Relaxed structures: In0.1875Ga0.8125As0.5625P0.4375/In0.125Al0.1875Ga0.6875As0.4375P0.5625 on GaAs(001)

Each layer is strained to the substrate's lattice, and an alloy is one quasirandom cell.

Bulk In0.125Al0.1875Ga0.6875As0.4375P0.5625, strained in its (001) plane (3 Al, 7 As, 11 Ga, 2 In and 9 P atoms), relaxed in r2SCAN+rVV10:
32
Lattice="7.9917 0 0 0 7.9917 0 0 0 11.0556" pbc="T T T"
Al 0.068 0.026 0.701
In 0.059 3.966 0.709
Ga 3.926 4.012 0.769
Ga 3.935 7.975 0.755
P 1.985 -0.001 2.126
As 6.013 0.019 2.093
P 2.071 3.996 2.205
As 5.915 3.982 2.18
Ga 2.014 1.994 3.5
Ga 1.967 5.999 3.452
Ga 6.032 6.013 3.521
Al 5.983 1.983 3.574
P 0.037 5.99 4.83
As 3.966 6.005 4.849
P 0.023 2.007 4.851
P 3.976 1.996 4.872
Al 0.069 7.983 6.148
Ga 3.926 0.041 6.198
Ga 0.025 4.012 6.184
Ga 3.97 3.967 6.226
P 6.003 4.069 7.491
As 5.995 7.914 7.465
P 1.996 0.011 7.556
P 1.987 3.981 7.571
Ga 1.975 1.985 8.914
Ga 2.007 5.999 8.867
Ga 5.97 5.963 8.91
In 6.022 2.022 8.969
P 0.122 1.901 10.349
As 0.011 6.077 10.267
As 3.885 2.006 10.437
As 3.968 5.984 10.353

A superlattice of the two layers (5 Al, 23 As, 36 Ga, 7 In and 25 P atoms), relaxed in r2SCAN:
96
Lattice="7.9917 0 0 0 7.9917 0 0 0 33.4546" pbc="T T T"
In 0.057 0.013 0.729
Ga 0.019 3.985 0.679
Ga 3.985 3.952 0.684
Ga 3.941 0.034 0.799
As 2.018 3.989 2.125
As 5.982 3.978 2.092
P 2.082 0.003 2.245
As 5.918 0.011 2.207
Ga 5.968 5.965 3.538
Ga 2.065 1.98 3.554
Ga 5.934 2.02 3.575
Ga 2.039 6.007 3.553
P 7.981 5.925 4.809
As 0.005 2.064 4.893
P 4.02 5.996 4.911
P 3.996 1.985 4.96
Ga 4.006 4.012 6.219
Ga 7.973 4.074 6.264
Ga 4.017 7.961 6.314
In 7.966 7.916 6.367
As 2.018 4.106 7.607
As 5.96 4.016 7.694
P 2.113 7.878 7.717
P 5.876 7.98 7.807
In 2.025 1.992 9.095
Ga 5.94 1.985 9.111
Ga 2.086 6 9.134
Ga 5.906 6.014 9.15
As 0.005 5.936 10.461
As 7.89 2.073 10.556
P 3.99 5.989 10.569
As 4.072 2.004 10.67
Ga 7.966 4.031 11.993
Ga 4.01 4.074 11.983
Ga 3.975 7.915 11.981
In 0.021 7.973 12.066
As 2.006 4.021 13.392
P 2.134 7.972 13.447
As 5.976 4.046 13.45
As 5.86 7.955 13.5
Ga 2.097 1.959 14.756
Ga 5.892 2.005 14.826
Ga 2.039 6.039 14.826
Ga 5.955 6.002 14.936
As 0.02 1.889 16.062
P 0.033 6.099 16.131
P 3.969 2.013 16.234
P 3.961 5.985 16.262
In 0.045 4.008 17.544
Ga 3.946 0.005 17.576
Ga 3.939 3.995 17.588
Al 0.051 7.97 17.566
P 1.994 0.014 18.953
As 6.003 0.012 18.954
P 2.076 3.981 19.021
As 5.911 3.985 19.028
Ga 2.012 1.996 20.339
Ga 1.987 5.996 20.273
Al 5.986 1.984 20.42
Ga 6.022 6.009 20.38
P 0.026 2.008 21.697
P 3.975 1.999 21.718
P 0.049 5.989 21.66
As 3.96 6.003 21.709
Ga 0.031 4.015 23.032
Al 0.075 7.981 22.99
Ga 3.926 0.045 23.052
Ga 3.97 3.964 23.085
P 6.009 4.067 24.346
As 6.004 7.916 24.315
P 1.993 0.013 24.41
P 1.986 3.98 24.431
Ga 2.005 6.001 25.727
Ga 1.971 1.984 25.777
In 6.03 2.019 25.833
Ga 5.977 5.964 25.764
As 0.013 6.074 27.137
P 0.127 1.907 27.226
As 3.973 5.99 27.205
As 3.887 2.001 27.297
Al 0.073 0.025 28.627
In 0.062 3.97 28.656
Ga 3.925 4.018 28.672
Ga 3.936 7.971 28.682
As 6.019 0.017 30.02
P 2.097 4.002 30.135
As 5.893 3.979 30.102
P 1.986 7.98 30.059
Ga 2.041 1.992 31.419
Ga 1.985 5.997 31.409
Ga 6.024 6.008 31.446
Al 5.965 1.981 31.5
P 0.029 2.082 32.716
P 0.021 5.912 32.744
P 3.975 1.954 32.835
As 3.987 6.029 32.828
